Relaxed structures: CdHgPI

The amount of Al in CdHgPI was varied, by putting it in place of one Hg atom in cells of 32 and 16 atoms. In each cell the atoms and the lattice relaxed.

CdHgPI (Pmm2), relaxed in r2SCAN (VASP):
{"group": "Pmm2", "cell": {"a": 4.461, "b": 4.505, "c": 6.502}, "sites": [["Cd", "1a", 0, 0, 0.504], ["Hg", "1d", 0.5, 0.5, 0.8329], ["I", "1b", 0, 0.5, 0.2093], ["P", "1c", 0.5, 0, 0.6901]]}

Al substituting for Hg in CdHgPI (Pmm2), 12.5% Al, relaxed in PBEsol (VASP):
{"group": "Fmm2", "cell": {"a": 17.636, "b": 17.917, "c": 12.691}, "sites": [["Al", "4a", 0, 0, 0.7062], ["Cd", "16e", 0.1227, 0.1173, 0.5053], ["Cd", "16e", 0.123, 0.134, 0.0005], ["Hg", "4a", 0, 0, 0.1572], ["Hg", "8b", 0.25, 0.25, 0.1711], ["Hg", "8c", 0, 0.2411, 0.6678], ["Hg", "8d", 0.2425, 0, 0.1612], ["I", "8d", 0.1178, 0, 0.841], ["I", "8d", 0.1256, 0, 0.347], ["I", "16e", 0.1243, 0.2425, 0.3524], ["P", "8c", 0, 0.1096, 0.6067], ["P", "8c", 0, 0.13, 0.0973], ["P", "16e", 0.2493, 0.1257, 0.0911]]}

Al substituting for Hg in CdHgPI (Pmm2), 25% Al, relaxed in PBEsol (VASP):
16
Lattice="8.8375 0 0 0 8.9154 0 -4.4187 -4.4577 6.2982" pbc="T T T"
Al 6.628 2.229 0.607
Hg 2.209 2.229 1.011
Hg 2.209 6.687 1.06
Hg 6.628 6.687 1.304
P 6.628 0.215 1.841
P 6.628 4.242 1.841
P 2.209 0.008 1.992
P 2.209 4.449 1.992
Cd -0.032 0.212 3.082
Cd 4.451 0.212 3.082
Cd -0.032 4.246 3.082
Cd 4.451 4.246 3.082
I 0.15 -2.229 5.074
I 4.269 -2.229 5.074
I 0.04 2.229 5.157
I 4.378 2.229 5.157

Al substituting for Hg in CdHgPI (Pmm2), 25% Al, relaxed in r2SCAN (VASP):
16
Lattice="8.8934 0 0 0 9.0809 0 -4.4467 -4.5405 6.3782" pbc="T T T"
Al 6.67 2.27 0.587
Hg 2.223 2.27 1.085
Hg 2.223 6.811 1.19
Hg 6.67 6.811 1.367
P 6.67 0.246 1.819
P 6.67 4.294 1.819
P 2.223 0.015 2.021
P 2.223 4.525 2.021
Cd -0.044 0.254 3.099
Cd 4.491 0.254 3.099
Cd -0.044 4.287 3.099
Cd 4.491 4.287 3.099
I 0.167 -2.27 5.143
I 4.279 -2.27 5.143
I 0.02 2.27 5.203
I 4.427 2.27 5.203
